Relaxed surfaces of Ca3Al2GeAs (Imm2)

Miller indices refer to the conventional cell with roughly a = 4.2 Å, b = 4.4 Å, c = 18.8 Å. A slab's termination, or an adsorbate's site, needn't be the most stable one. Unless it was free, the lattice is the bulk crystal's, which may come from another functional.

A (112) slab (8 Al, 4 As, 12 Ca and 4 Ge atoms), relaxed in r2SCAN with the first 14 atoms held:
28
Lattice="6.0983 0 0 -0.3779 9.7519 0 0 0 24.8038" pbc="T T F"
As 1.713 2.194 10.386
Ca 4.763 2.818 10.59
Al 0 7.589 10.556
Ca 3.049 8.767 10.94
Al 0.378 0.246 11.342
Ca 1.713 5.091 11.332
Ge 4.763 5.732 11.541
As 5.14 1.255 13.263
Al 3.427 6.65 13.432
Ca 2.091 1.879 13.466
Ca 0.378 7.828 13.817
Ca 5.14 4.152 14.208
Al 3.427 9.059 14.218
Ge 2.091 4.793 14.417
Al 2.848 8.539 7.552
As 4.502 3.106 7.665
Ca 1.397 3.731 7.733
Ca -0.348 9.739 8.059
Al 3.133 1.169 8.434
Ca 4.435 5.991 8.373
Ge 1.396 6.792 8.632
As 2.357 0.198 16.036
Al 0.678 5.71 16.341
Ca 5.395 0.979 16.461
Ca 3.768 6.735 16.713
Ca 2.35 3.193 17.12
Al 0.501 8.163 17.119
Ge 5.316 3.876 17.213
